Relaxed crystal structures

KCrHfS4 (P2/m), relaxed in r2SCAN:
{"group": "P2/m", "cell": {"a": 6.136, "b": 3.641, "c": 7.651, "beta": 91.88}, "sites": [["K", "1a", 0, 0, 0], ["Cr", "1c", 0, 0, 0.5], ["Hf", "1h", 0.5, 0.5, 0.5], ["S", "2m", 0.3339, 0, 0.6852], ["S", "2n", 0.1452, 0.5, 0.3227]]}

TlCrS2 (R-3m), relaxed in r2SCAN:
{"group": "R-3m", "cell": {"a": 3.619, "c": 21.956}, "sites": [["Cr", "3a", 0, 0, 0], ["Tl", "3b", 0, 0, 0.5], ["S", "6c", 0, 0, 0.2755]]}

Cr2S3 (C2/m), relaxed in r2SCAN:
{"group": "C2/m", "cell": {"a": 5.992, "b": 10.309, "c": 6.035, "beta": 108.75}, "sites": [["Cr", "2b", 0, 0.5, 0], ["Cr", "2c", 0, 0, 0.5], ["Cr", "4h", 0, 0.3304, 0.5], ["S", "4i", 0.2731, 0, 0.2709], ["S", "8j", 0.2472, 0.3406, 0.2596]]}

ScCrS3 (C2), relaxed in r2SCAN:
{"group": "C2", "cell": {"a": 6.256, "b": 10.729, "c": 6.094, "beta": 110.17}, "sites": [["Cr", "2a", 0, 0.5, 0], ["Sc", "2b", 0, 0.0015, 0.5], ["Cr", "2b", 0, 0.3326, 0.5], ["Sc", "2b", 0, 0.6682, 0.5], ["S", "4c", 0.2713, 0.9887, 0.2507], ["S", "4c", 0.2264, 0.3375, 0.2528], ["S", "4c", 0.2455, 0.6637, 0.2457]]}

Cr2SeS2 (C2/c), relaxed in r2SCAN:
{"group": "C2/c", "cell": {"a": 10.633, "b": 6.157, "c": 6.641, "beta": 123.9}, "sites": [["Cr", "8f", 0.1006, 0.7403, 0.0385], ["Se", "4e", 0, 0.9372, 0.25], ["S", "8f", 0.1519, 0.5984, 0.7495]]}

GaCr3S6 (R3), relaxed in r2SCAN:
{"group": "R3", "cell": {"a": 6.068, "c": 16.33}, "sites": [["Ga", "3a", 0, 0, 0.351], ["Cr", "3a", 0, 0, 0.1532], ["Cr", "3a", 0, 0, 0.6489], ["Cr", "3a", 0, 0, 0.8433], ["S", "9b", 0.3087, 0.0009, 0.2469], ["S", "9b", 0.6929, -0.0077, 0.7472]]}

KCrSnS4 (P2/m), relaxed in r2SCAN:
{"group": "P2/m", "cell": {"a": 6.232, "b": 3.662, "c": 7.637, "beta": 92.72}, "sites": [["K", "1a", 0, 0, 0], ["Cr", "1c", 0, 0, 0.5], ["Sn", "1h", 0.5, 0.5, 0.5], ["S", "2m", 0.3311, 0, 0.6836], ["S", "2n", 0.1426, 0.5, 0.3256]]}

Cr2SeS2 (P-1), relaxed in r2SCAN:
{"group": "P-1", "cell": {"a": 6.659, "b": 6.783, "c": 6.577, "alpha": 54.5, "beta": 54.8, "gamma": 53.46}, "sites": [["Cr", "1a", 0, 0, 0], ["Cr", "1h", 0.5, 0.5, 0.5], ["Cr", "2i", 0.3165, 0.344, 0.3189], ["Se", "2i", 0.5866, 0.9131, 0.2491], ["S", "2i", 0.2657, 0.6093, 0.8929], ["S", "2i", 0.9105, 0.266, 0.5875]]}
